Relaxed structures: Fm-3m YB12(110) on F-43m CuI(110)

2 cells of YB12(110) on 3 of CuI(110), with [001] along [1-1-2]; the film is strained by −2.1% and −2.1% in the plane and +0.5% along its normal. The learned potential PET-MAD placed the film on the substrate, for up to three pairs of terminations. DFT then relaxed up to 6 Å on each side of the interface, with the rest of the substrate held and the rest of the film rigid, and the same atoms of each slab alone.

The interface (96 B, 27 Cu, 27 I and 8 Y atoms), relaxed in r2SCAN+rVV10:
158
Lattice="4.2321 5.9851 0 -8.4643 5.9851 0 0 0 43.2" pbc="T T F"
I -6.365 7.417 7.242
I -2.132 7.417 7.242
I 2.1 7.417 7.242
Cu -0.018 0.667 8.433
Cu -4.25 6.653 8.433
Cu -0.018 6.653 8.433
Cu -2.094 2.717 9.425
Cu -6.327 8.703 9.425
Cu -2.094 8.703 9.425
I -4.219 4.346 9.556
I 0.013 4.346 9.556
I -4.219 10.332 9.556
Cu -4.226 5.941 11.558
Cu 0.006 5.941 11.558
Cu -4.226 11.926 11.558
I -6.344 7.434 11.68
I -2.112 7.434 11.68
I 2.12 7.434 11.68
Cu -2.116 2.993 13.754
Cu 2.116 2.993 13.754
I -4.232 4.489 13.754
I 0 4.489 13.754
Cu -2.116 8.978 13.754
I -4.232 10.474 13.754
Cu 0 0 15.87
I -2.116 1.496 15.87
Cu -4.232 5.985 15.87
Cu 0 5.985 15.87
I -6.348 7.481 15.87
I -2.116 7.481 15.87
Cu -2.116 2.993 17.986
Cu 2.116 2.993 17.986
I -4.232 4.489 17.986
I 0 4.489 17.986
Cu -2.116 8.978 17.986
I -4.232 10.474 17.986
Cu -4.311 6.222 19.861
Cu 0.031 6.069 20.026
I -2.088 1.51 20.082
I -2.117 7.505 20.102
I -6.42 7.561 20.148
Cu -4.196 11.942 20.155
I -4.375 4.549 22.009
I 0 4.472 22.049
Cu -2.246 3.172 22.119
Cu -2.198 8.996 22.282
I -4.331 10.391 22.274
I -1.769 1.66 24.092
Cu 1.501 4.236 24.076
I -1.988 7.117 24.065
I -6.268 7.412 24.057
Cu -3.975 4.111 24.451
Cu -4.78 10.765 24.866
Cu -0.172 5.556 25.358
B 1.759 4.524 26.098
B 1.274 7.754 26.119
B -4.097 3.064 26.212
B -3.041 4.561 26.204
B -7.242 7.503 26.215
B -2.44 7.502 26.232
B -3.177 10.649 26.198
B -1.461 4.006 26.285
B -8.296 6.071 26.261
B -5.598 6.972 26.263
B 1.368 6.227 26.838
B -4.123 7.469 26.842
B -2.991 9.097 26.797
B 0.078 4.23 26.896
B 1.376 3.071 26.978
B 2.943 5.43 27.001
B -6.795 6.047 27.046
B -2.94 6.101 27.045
B -1.286 8.452 27.042
B -2.665 3.176 27.144
B -1.422 6.781 27.615
B -0.056 5.789 27.727
B -5.666 9.769 27.728
Y -0.733 1.797 27.916
B -4.286 8.813 27.874
Y -4.869 4.726 27.979
B 1.394 3.197 28.738
B 1.374 6.209 28.729
B -4.179 7.269 28.73
B -2.784 9.22 28.717
B -2.712 3.19 28.848
B 0.032 4.356 28.769
B 2.891 5.296 28.767
B -6.908 6.179 28.775
B -2.765 6.218 28.78
B -1.339 8.23 28.782
B -7.045 7.722 29.634
B -4.182 11.758 29.637
B -1.304 3.802 29.685
B 1.517 4.698 29.657
B -2.772 4.76 29.674
B -5.536 6.777 29.661
B 1.423 7.646 29.674
B -2.736 7.708 29.675
B 0.029 8.711 29.68
B -2.78 10.662 29.651
B -1.362 2.239 30.549
B 0.019 1.267 30.594
B -4.203 4.253 30.578
B -5.583 5.23 30.562
Y -0.659 6.236 30.587
Y -4.895 9.237 30.55
B -1.314 3.774 31.438
B 1.466 4.733 31.418
B -2.75 4.783 31.441
B -5.546 6.766 31.438
B -2.766 7.725 31.418
B 1.443 7.673 31.439
B -6.983 7.776 31.441
B 0.013 8.69 31.44
B -2.789 10.665 31.439
B -4.219 11.682 31.44
B -2.764 3.234 32.277
B 1.494 3.233 32.334
B 0.039 4.269 32.334
B 2.889 5.205 32.333
B -6.996 6.227 32.277
B -2.739 6.226 32.334
B 1.427 6.232 32.335
B -4.193 7.262 32.334
B -1.343 8.197 32.333
B -2.805 9.225 32.335
Y -0.65 1.739 33.172
Y -4.882 4.732 33.172
B 0.047 5.735 33.354
B -1.36 6.73 33.351
B -4.185 8.728 33.354
B -5.592 9.722 33.351
B -2.764 3.233 33.937
B -6.996 6.226 33.937
B 1.405 3.128 34.168
B -0.027 4.148 34.166
B 2.958 5.323 34.166
B -2.827 6.121 34.168
B 1.517 6.335 34.17
B -4.26 7.14 34.166
B -1.274 8.316 34.166
B -2.715 9.328 34.17
B 1.471 4.728 34.879
B -2.761 7.721 34.879
B -4.088 2.892 35.025
B -1.445 3.585 35.024
B -2.878 4.596 35.029
B -8.321 5.884 35.025
B -5.677 6.578 35.024
B -7.111 7.589 35.029
B 1.576 7.86 35.032
B -2.656 10.852 35.032
Y -0.659 6.226 35.727
Y -4.891 9.219 35.727
B -0.006 1.288 36.024
B -1.299 2.197 36.023
B -4.238 4.281 36.024
B -5.532 5.189 36.023

The strained slab of Fm-3m YB12(110) alone (96 B and 8 Y atoms), relaxed in r2SCAN+rVV10:
104
Lattice="4.2321 5.9851 0 -8.4643 5.9851 0 0 0 23.04" pbc="T T F"
B -2.517 2.018 6.564
B -1.526 3.42 6.564
B -6.749 5.01 6.564
B -5.758 6.412 6.564
B -2.437 4.764 6.725
B -6.669 7.756 6.725
B 0.145 8.415 6.725
B -4.088 11.407 6.725
B 1.155 4.962 6.853
B -3.078 7.955 6.853
B 1.573 3.312 7.248
B 2.849 5.117 7.248
B -2.659 6.305 7.248
B -1.383 8.11 7.248
B -0.114 4.055 7.337
B 1.587 6.46 7.337
B -4.346 7.048 7.337
B -2.645 9.453 7.337
B -2.951 3.377 7.571
B -7.183 6.369 7.571
B 0.1 5.707 8.041
B -4.132 8.7 8.041
B -1.261 6.67 8.182
B -5.494 9.663 8.182
Y -0.649 1.748 8.317
Y -4.881 4.741 8.317
B 0.027 4.179 9.149
B 1.516 6.286 9.149
B -4.205 7.172 9.149
B -2.716 9.278 9.149
B 1.569 3.289 9.187
B 2.869 5.129 9.186
B -2.663 6.282 9.187
B -1.363 8.121 9.186
B -2.901 3.341 9.272
B -7.133 6.333 9.272
B -1.355 3.713 10.056
B -2.715 4.842 10.11
B 1.377 4.805 10.064
B -5.587 6.706 10.056
B 1.495 7.744 10.056
B -6.947 7.835 10.11
B -2.856 7.798 10.064
B -0.023 8.65 10.109
B -2.738 10.737 10.056
B -4.255 11.643 10.109
B 0.056 1.249 10.936
B -4.176 4.242 10.936
B -1.328 2.228 10.992
B -5.56 5.221 10.992
Y -0.652 6.24 10.974
Y -4.884 9.232 10.974
B 1.452 4.753 11.835
B -2.78 7.745 11.835
B -1.329 3.794 11.856
B -2.765 4.803 11.859
B -5.561 6.786 11.856
B 1.428 7.693 11.857
B -6.997 7.795 11.859
B -0.002 8.71 11.858
B -2.804 10.685 11.857
B -4.234 11.702 11.858
B -2.778 3.254 12.695
B -7.011 6.247 12.695
B 1.479 3.253 12.752
B 0.024 4.289 12.751
B 2.875 5.224 12.751
B -2.753 6.246 12.752
B 1.413 6.252 12.753
B -4.208 7.282 12.751
B -1.357 8.217 12.751
B -2.819 9.245 12.753
Y -0.664 1.759 13.589
Y -4.897 4.752 13.589
B 0.032 5.755 13.771
B -1.375 6.75 13.769
B -4.2 8.748 13.771
B -5.607 9.742 13.769
B -2.778 3.253 14.355
B -7.011 6.246 14.355
B 1.39 3.148 14.585
B -0.042 4.168 14.584
B 2.943 5.343 14.584
B -2.842 6.141 14.585
B 1.502 6.355 14.588
B -4.274 7.16 14.584
B -1.289 8.336 14.584
B -2.73 9.348 14.588
B 1.457 4.748 15.297
B -2.775 7.74 15.297
B -4.103 2.911 15.443
B -1.459 3.605 15.441
B -2.893 4.616 15.447
B -8.335 5.904 15.443
B -5.691 6.598 15.441
B -7.125 7.609 15.447
B -2.671 1.894 15.45
B -6.903 4.887 15.45
Y -0.674 6.246 16.145
Y -4.906 9.239 16.145
B -0.021 1.308 16.442
B -1.314 2.216 16.441
B -4.253 4.301 16.442
B -5.546 5.209 16.441

The interface (96 B, 27 Cu, 27 I and 8 Y atoms), relaxed in r2SCAN+rVV10:
158
Lattice="4.2321 5.9851 0 -8.4643 5.9851 0 0 0 43.2" pbc="T T F"
I -6.365 7.417 7.171
I -2.132 7.417 7.171
I 2.1 7.417 7.171
Cu -0.018 0.667 8.363
Cu -4.25 6.653 8.363
Cu -0.018 6.653 8.363
Cu -2.094 2.717 9.354
Cu -6.327 8.703 9.354
Cu -2.094 8.703 9.354
I -4.219 4.346 9.486
I 0.013 4.346 9.486
I -4.219 10.332 9.486
Cu -4.226 5.941 11.487
Cu 0.006 5.941 11.487
Cu -4.226 11.926 11.487
I -6.344 7.434 11.609
I -2.112 7.434 11.609
I 2.12 7.434 11.609
Cu -2.116 2.993 13.683
Cu 2.116 2.993 13.683
I -4.232 4.489 13.683
I 0 4.489 13.683
Cu -2.116 8.978 13.683
I -4.232 10.474 13.683
Cu 0 0 15.799
I -2.116 1.496 15.799
Cu -4.232 5.985 15.799
Cu 0 5.985 15.799
I -6.348 7.481 15.799
I -2.116 7.481 15.799
Cu -2.116 2.993 17.915
Cu 2.116 2.993 17.915
I -4.232 4.489 17.915
I 0 4.489 17.915
Cu -2.116 8.978 17.915
I -4.232 10.474 17.915
I -2.079 7.41 19.93
I -6.279 7.45 20.011
I 2.117 7.406 19.99
Cu -4.187 5.904 20.09
Cu -8.401 5.973 20.06
Cu 0.024 5.889 20.231
Cu -2.079 9.097 21.857
Cu -2.476 2.676 22.237
I -0.054 4.15 22.15
Cu -6.201 8.883 22.165
I -4.188 10.509 22.208
I -4.213 4.535 22.257
Cu 0.184 6.648 22.739
I -2.004 7.421 23.879
I 2.226 7.104 24.235
I -6.184 7.475 24.331
Cu -3.345 11.131 24.71
Cu -1.549 9.277 25.66
B 1.172 7.218 26.345
Y 0.482 3.099 26.546
B -3.096 10.199 26.529
B -4.408 11.063 26.514
Y -3.701 6.21 26.552
B -0.148 8.098 26.576
B -4.429 3.7 27.384
B -5.801 4.676 27.398
B -1.612 7.684 27.435
B -1.394 4.528 27.505
B 2.711 4.877 27.515
B 1.305 5.912 27.511
B -3.017 8.64 27.451
B -0.357 0.508 27.55
B -1.786 1.513 27.556
B -6.105 7.851 27.653
B -2.997 4.254 28.227
B -5.795 6.214 28.247
B -1.723 3.063 28.328
B -0.121 5.326 28.321
B -1.674 6.132 28.25
B -4.456 8.122 28.287
B -5.766 9.326 28.337
B -7.372 7.024 28.358
B -1.618 9.19 28.456
B 2.577 6.191 28.628
B 1.206 2.676 29.004
B -0.207 3.685 28.967
B -3.049 5.688 29.241
B -4.412 6.651 29.237
Y -3.699 10.632 29.192
Y 0.482 7.69 29.291
B -1.536 3.205 30.144
B -3.041 4.147 30.109
B -0.195 5.093 30.14
B -5.853 6.163 30.125
B -1.587 6.198 30.11
B -4.433 8.168 30.145
B -1.63 9.186 30.14
B -7.287 7.22 30.17
B -5.905 9.175 30.16
B 2.582 6.189 30.264
B -4.4 3.674 31.021
B -5.845 4.726 31.017
B -1.593 7.639 31.02
B -3.07 8.648 31.017
B -0.168 0.713 31.07
B -1.575 1.767 31.057
B 2.6 4.627 31.072
B -1.645 4.701 31.056
B 1.14 5.604 31.062
B -5.862 7.677 31.065
Y 0.519 3.165 31.944
Y -3.713 6.158 31.944
B 1.202 7.174 31.943
B -0.165 8.138 31.942
B -3.03 10.166 31.943
B -4.397 11.13 31.942
B -0.179 0.664 32.835
B -1.561 1.749 32.796
B -4.411 3.656 32.835
B -5.793 4.741 32.796
B -1.655 4.703 32.83
B 2.645 4.66 32.837
B 1.163 5.6 32.795
B -5.887 7.696 32.83
B -1.587 7.652 32.837
B -3.069 8.593 32.795
B 2.529 6.236 33.632
B -1.704 9.228 33.632
B -1.536 3.183 33.711
B -3.037 4.1 33.728
B -0.181 5.096 33.709
B -5.768 6.175 33.711
B -1.547 6.207 33.73
B -7.27 7.093 33.728
B -4.413 8.089 33.709
B -5.779 9.2 33.73
Y 0.518 7.654 34.523
Y -3.714 10.646 34.523
B -0.079 3.588 34.633
B -4.311 6.58 34.633
B 1.293 2.617 34.786
B -2.939 5.609 34.786
B 2.451 6.29 35.351
B -1.781 9.282 35.351
B -3.155 3.982 35.542
B -7.387 6.975 35.542
B -1.477 6.359 35.55
B -5.709 9.351 35.55
B -1.435 3.307 35.669
B -0.266 4.96 35.668
B -5.667 6.3 35.669
B -4.498 7.953 35.668
B -1.179 1.741 36.113
B -5.412 4.733 36.113
B -1.949 4.911 36.143
B 1.295 5.252 36.114
B -6.181 7.903 36.143
B -2.937 8.245 36.114
B -0.349 0.336 36.305
B -4.581 3.328 36.305
B 2.896 4.931 36.307
B -1.336 7.923 36.307

The strained slab of Fm-3m YB12(110) alone (96 B and 8 Y atoms), relaxed in r2SCAN+rVV10:
104
Lattice="4.2321 5.9851 0 -8.4643 5.9851 0 0 0 23.04" pbc="T T F"
B 1.373 6.98 6.718
B 0.07 7.873 6.702
B -2.861 9.974 6.719
B -4.164 10.867 6.702
Y 0.633 3.008 6.768
Y -3.599 6.002 6.767
B -1.451 1.516 7.534
B -5.684 4.507 7.534
B 1.336 5.474 7.541
B -2.895 8.468 7.541
B -0.212 0.315 7.664
B -4.444 3.307 7.664
B -1.71 4.66 7.668
B 2.881 4.699 7.657
B -5.939 7.651 7.667
B -1.35 7.692 7.658
B -1.421 3.035 8.368
B -0.083 4.932 8.37
B -5.654 6.027 8.368
B -4.315 7.925 8.371
B -2.976 3.846 8.492
B -1.367 6.127 8.49
B -7.208 6.84 8.492
B -5.6 9.118 8.49
B 2.628 6.083 8.636
B -1.605 9.076 8.637
B 1.381 2.475 9.21
B -2.851 5.467 9.208
B -0.005 3.455 9.287
B -4.237 6.448 9.286
Y 0.634 7.492 9.432
Y -3.599 10.485 9.432
B -1.435 3.031 10.249
B -5.666 6.024 10.25
B -2.932 4.001 10.287
B -0.082 4.944 10.252
B -1.495 6.032 10.286
B 2.678 6.046 10.309
B -7.163 6.993 10.287
B -4.315 7.936 10.252
B -5.727 9.025 10.286
B -1.554 9.039 10.31
B -0.066 0.523 11.173
B -1.478 1.595 11.164
B -4.298 3.516 11.173
B -1.54 4.54 11.202
B 2.738 4.49 11.173
B -5.71 4.588 11.165
B 1.257 5.464 11.165
B -5.772 7.533 11.202
B -1.494 7.482 11.173
B -2.975 8.456 11.165
Y 0.637 3 12.073
Y -3.595 5.992 12.073
B 1.32 7.008 12.072
B -0.047 7.972 12.071
B -2.912 10.001 12.072
B -4.279 10.965 12.071
B -1.443 1.583 12.925
B -5.675 4.576 12.925
B 1.281 5.435 12.925
B -2.951 8.428 12.925
B -0.061 0.498 12.964
B -4.293 3.491 12.964
B -1.537 4.538 12.959
B 2.763 4.494 12.966
B -5.769 7.53 12.959
B -1.469 7.487 12.966
B -1.418 3.017 13.84
B -0.063 4.931 13.838
B -5.65 6.01 13.84
B 2.646 6.07 13.761
B -4.295 7.924 13.838
B -1.586 9.063 13.761
B -2.92 3.935 13.857
B -1.429 6.042 13.859
B -7.152 6.928 13.857
B -5.661 9.035 13.859
Y 0.636 7.489 14.652
Y -3.596 10.481 14.652
B 0.038 3.422 14.762
B -4.194 6.415 14.762
B 1.411 2.451 14.915
B -2.821 5.444 14.915
B 2.569 6.124 15.48
B -1.663 9.117 15.48
B -3.037 3.817 15.672
B -1.359 6.194 15.679
B -7.269 6.809 15.672
B -5.591 9.186 15.679
B -1.317 3.142 15.798
B -0.148 4.795 15.797
B -5.549 6.134 15.798
B -4.38 7.788 15.797
B -1.062 1.575 16.242
B -5.294 4.568 16.242
B 1.413 5.087 16.243
B -2.819 8.079 16.243
B -1.832 4.745 16.272
B -6.064 7.738 16.272
B -0.231 0.17 16.434
B -4.463 3.163 16.434
B 3.014 4.765 16.436
B -1.218 7.758 16.436

The interface (96 B, 27 Cu, 27 I and 8 Y atoms), relaxed in r2SCAN+rVV10:
158
Lattice="4.2321 5.9851 0 -8.4643 5.9851 0 0 0 43.2" pbc="T T F"
I -6.365 7.417 6.714
I -2.132 7.417 6.714
I 2.1 7.417 6.714
Cu -0.018 0.667 7.905
Cu -4.25 6.653 7.905
Cu -0.018 6.653 7.905
Cu -2.094 2.717 8.896
Cu -6.327 8.703 8.896
Cu -2.094 8.703 8.896
I -4.219 4.346 9.028
I 0.013 4.346 9.028
I -4.219 10.332 9.028
Cu -4.226 5.941 11.029
Cu 0.006 5.941 11.029
Cu -4.226 11.926 11.029
I -6.344 7.434 11.151
I -2.112 7.434 11.151
I 2.12 7.434 11.151
Cu -2.116 2.993 13.225
Cu 2.116 2.993 13.225
I -4.232 4.489 13.225
I 0 4.489 13.225
Cu -2.116 8.978 13.225
I -4.232 10.474 13.225
Cu 0 0 15.341
I -2.116 1.496 15.341
Cu -4.232 5.985 15.341
Cu 0 5.985 15.341
I -6.348 7.481 15.341
I -2.116 7.481 15.341
Cu -2.116 2.993 17.457
Cu 2.116 2.993 17.457
I -4.232 4.489 17.457
I 0 4.489 17.457
Cu -2.116 8.978 17.457
I -4.232 10.474 17.457
I -6.329 7.359 19.439
Cu -4.115 5.943 19.594
I 2.091 7.431 19.55
I -2.056 7.512 19.594
Cu -0.03 5.876 19.66
Cu 4.203 5.95 19.681
Cu 1.677 2.802 21.514
Cu -1.975 9.197 21.572
I -4.386 10.225 21.584
Cu -1.91 2.873 21.671
I -4.002 4.507 21.683
I -0.031 4.602 21.894
Cu -0.232 0.854 22.105
I -6.378 7.024 23.335
I 2.22 7.259 23.925
I -1.89 8.507 24.107
Cu -1.656 6.158 25.077
B -6.733 7.819 25.413
B -1.834 4.165 25.628
B -3.251 4.967 25.597
B -5.634 9.038 25.791
Cu 1.489 5.729 25.9
B 1.227 3.536 26.009
B -0.246 4.411 26.047
B -3.639 6.457 26.265
B -4.997 7.493 26.287
B -3.129 3.599 26.404
B -6.824 6.758 26.582
Y -5.509 4.412 26.781
B -0.385 6.006 26.89
B -1.788 7.026 26.923
Y -1.05 2.012 26.963
B 2.49 4.124 26.992
B -4.551 9.076 26.977
B 0.955 3.444 27.874
B -0.41 4.506 27.95
B 2.47 5.54 27.932
B 0.984 6.446 27.905
B -3.334 3.45 28.042
B -3.157 6.55 28.033
B -7.148 6.247 28.102
B -4.611 7.657 28.072
B -1.892 8.254 28.054
B -3.351 9.297 28.085
B 0.942 1.959 28.744
B -1.772 3.968 28.84
B 3.852 6.019 28.797
B 1.007 7.872 28.836
B 1.056 4.932 28.899
B -3.138 5.028 28.857
B -0.478 8.804 28.898
B -3.309 10.802 28.915
B -5.98 7.171 29.02
B -3.229 7.899 29.069
B -4.647 4.472 29.492
B -6.039 5.473 29.466
B -0.426 1.504 29.696
B -1.795 2.448 29.688
Y -1.077 6.403 29.705
Y -5.359 9.515 29.774
B 1.037 1.946 30.603
B -1.806 3.936 30.648
B 1.031 4.938 30.627
B 3.849 5.999 30.645
B 1.018 7.943 30.63
B -3.299 4.923 30.656
B -6.015 6.861 30.722
B -3.208 7.926 30.714
B -0.407 9.04 30.667
B -3.144 10.952 30.656
B 1.003 3.413 31.532
B -3.229 6.406 31.532
B 1.031 6.474 31.512
B -3.201 9.466 31.512
B -3.204 3.451 31.59
B -0.416 4.407 31.558
B 2.455 5.491 31.552
B -7.436 6.443 31.59
B -4.648 7.399 31.558
B -1.777 8.483 31.552
B 2.449 3.937 32.336
B -0.419 5.966 32.322
B -1.784 6.929 32.336
B -4.651 8.959 32.322
Y -1.088 1.955 32.42
Y -5.32 4.948 32.42
B -3.193 3.417 33.324
B 1.042 3.484 33.316
B 2.434 5.368 33.341
B -7.426 6.41 33.324
B 0.979 6.388 33.285
B -3.191 6.477 33.316
B -1.798 8.361 33.341
B -3.253 9.381 33.285
B -0.4 4.558 33.356
B -4.632 7.55 33.356
B 0.977 7.845 34.105
B -3.255 10.837 34.105
B 1.051 2.027 34.179
B -1.791 4.102 34.221
B -3.181 5.02 34.179
B 3.831 5.837 34.223
B -6.023 7.095 34.221
B -0.401 8.83 34.223
B 1.013 4.928 34.276
B -3.219 7.92 34.276
B -0.411 1.556 34.916
B -1.846 2.548 34.864
B -4.643 4.548 34.916
B -6.078 5.54 34.864
Y -1.132 6.481 35.109
Y -5.364 9.473 35.109
B 0.9 8.162 35.847
B -3.332 11.155 35.847
B 1.139 5.172 35.945
B -3.093 8.164 35.945
B -0.305 0.27 36.047
B -4.537 3.262 36.047
B 2.45 5.894 36.55
B 1.02 6.656 36.47
B -1.782 8.886 36.55
B -3.212 9.649 36.47

The strained slab of Fm-3m YB12(110) alone (96 B and 8 Y atoms), relaxed in r2SCAN+rVV10:
104
Lattice="4.2321 5.9851 0 -8.4643 5.9851 0 0 0 24" pbc="T T F"
B -6.443 7.716 6.452
B -1.651 4.042 6.749
B -5.531 9.035 6.697
B 1.349 3.33 7.011
B -4.764 7.631 7.01
B -0.069 4.092 7.128
B -2.552 5.409 7.08
B -3.109 3.77 7.261
B -3.54 6.654 7.332
B -7.256 6.763 7.341
B -0.879 5.51 7.473
B -1.842 6.854 7.757
B 2.576 4.049 7.985
Y -5.391 4.88 8.021
B -4.468 9.054 7.966
Y -1.118 1.915 8.08
B -3.306 3.51 8.928
B 1.043 3.462 8.86
B -0.38 4.437 8.926
B 2.49 5.416 8.901
B -7.471 6.39 8.901
B -4.541 7.392 8.869
B -1.82 8.23 8.899
B -3.142 9.385 8.928
B -3.078 6.505 9.075
B 1.271 6.432 9.186
B -5.968 6.925 9.737
B 1.063 1.974 9.764
B -1.763 3.918 9.805
B 3.844 5.879 9.848
B 1.042 7.943 9.778
B -0.459 8.805 9.796
B -3.157 10.851 9.782
B 0.983 4.935 9.893
B -3.123 4.994 9.875
B -3.211 7.96 9.955
B -0.378 1.461 10.649
B -4.617 4.418 10.573
B -5.957 5.404 10.614
Y -5.295 9.427 10.64
B -1.739 2.41 10.667
Y -1.057 6.414 10.694
B 1.025 1.944 11.592
B -1.785 3.91 11.616
B -3.248 4.915 11.629
B 1.03 4.921 11.605
B 3.854 5.968 11.622
B -5.999 6.88 11.593
B -3.205 7.926 11.627
B 1.055 7.933 11.598
B -0.39 8.957 11.605
B -3.153 10.932 11.581
B -3.196 3.438 12.536
B 1.01 3.401 12.479
B -0.408 4.394 12.505
B 2.463 5.478 12.498
B -7.428 6.431 12.536
B -3.222 6.393 12.479
B 1.039 6.461 12.459
B -4.64 7.386 12.505
B -1.769 8.471 12.498
B -3.193 9.454 12.459
B 2.456 3.924 13.282
B -0.411 5.953 13.268
B -1.776 6.916 13.282
B -4.644 8.946 13.268
Y -1.08 1.942 13.367
Y -5.312 4.935 13.367
B 0.987 6.375 14.232
B -3.245 9.368 14.232
B -3.186 3.404 14.271
B 1.05 3.472 14.262
B -0.392 4.545 14.303
B 2.442 5.355 14.287
B -7.418 6.397 14.271
B -3.183 6.464 14.262
B -4.624 7.537 14.303
B -1.79 8.348 14.287
B 1.059 2.014 15.126
B -3.173 5.007 15.126
B 0.985 7.832 15.051
B -3.247 10.825 15.051
B -1.783 4.089 15.168
B 1.021 4.915 15.223
B 3.839 5.825 15.169
B -6.015 7.082 15.168
B -3.211 7.908 15.223
B -0.393 8.817 15.169
B -1.838 2.535 15.811
B -6.071 5.528 15.811
B -0.403 1.543 15.863
B -4.635 4.536 15.863
Y -1.124 6.468 16.056
Y -5.356 9.46 16.056
B 0.908 8.15 16.793
B -3.324 11.142 16.793
B 1.147 5.159 16.891
B -3.085 8.152 16.891
B -0.297 0.257 16.994
B -4.529 3.249 16.994
B 1.028 6.643 17.417
B -3.204 9.636 17.417
B 2.458 5.881 17.496
B -1.774 8.874 17.496
